Relaxed point defects in IrAlSi (Cmce)

Each is one defect in a periodic cell, named by the atoms that it adds and removes. Nearby atoms may have rearranged, and its site needn't be the most stable one. Unless it was free, the lattice is the bulk crystal's, which may come from another functional.

One Al vacancy (Al23Ir24Si24), relaxed in r2SCAN:
71
Lattice="10.3726 0 0 -5.1863 4.1461 8.3037 -15.5589 -4.1461 16.6073" pbc="T T T"
Si 3.843 0.427 1.888
Si 6.497 0.414 1.887
Si 1.31 0.502 2.196
Si -1.32 0.416 2.259
Ir -2.979 0.005 4.158
Ir 2.985 0.004 4.168
Al -1.344 1.838 4.604
Al 1.338 1.813 4.601
Ir 5.183 1.574 5.732
Si -1.314 -0.405 6.037
Si 1.32 -0.412 6.038
Si -3.866 -0.404 6.422
Si 3.875 -0.407 6.424
Ir -0.005 1.59 6.731
Al -3.852 1.843 7.849
Al 3.846 1.827 7.857
Ir -2.215 0.014 8.305
Ir 2.211 -0.012 8.304
Ir -2.95 4.115 8.323
Ir 2.969 4.145 8.303
Al -6.528 -1.853 8.742
Al -3.84 -1.83 8.753
Al -1.334 2.325 8.76
Al 1.342 2.317 8.759
Ir -0.014 -1.573 9.875
Ir -5.193 2.57 9.872
Si -6.502 0.407 10.186
Si -3.872 0.42 10.192
Si -1.323 0.406 10.575
Si 1.311 0.396 10.572
Ir -5.187 -1.586 10.873
Ir -0.003 2.564 10.882
Al -9.039 -1.868 11.965
Al -1.336 -1.821 12.005
Al -6.521 2.325 12.002
Al -3.846 2.357 11.985
Ir -7.402 -0.003 12.448
Ir -2.98 0.019 12.462
Al -6.537 -2.321 12.897
Al -3.84 -2.296 12.906
Al -9.028 1.827 12.9
Al -1.342 1.831 12.912
Ir -10.377 -2.555 14.033
Ir -5.182 1.59 14.023
Si -9.053 -0.42 14.34
Si -11.707 -0.4 14.351
Si -6.489 -0.403 14.726
Si -3.877 -0.443 14.791
Ir -5.222 -2.555 14.973
Ir -10.35 1.589 15.021
Al -11.786 -2.295 16.179
Al -9.035 -2.313 16.171
Al -6.525 1.832 16.154
Al -3.861 1.807 16.169
Ir -12.589 0.022 16.627
Ir -8.146 0 16.61
Al -6.403 -1.814 17.03
Ir -10.373 -1.58 18.187
Si -14.242 0.259 18.426
Si -6.478 0.389 18.494
Si -11.702 0.395 18.87
Si -9.049 0.403 18.873
Ir -15.583 -1.639 19.218
Al -11.708 -1.832 20.311
Al -9.039 -1.818 20.321
Ir -13.345 -0.011 20.756
Ir -7.405 0.016 20.763
Si -11.687 -0.417 22.653
Si -9.059 -0.379 22.671
Si -16.879 -0.383 23.03
Si -14.245 -0.398 23.024
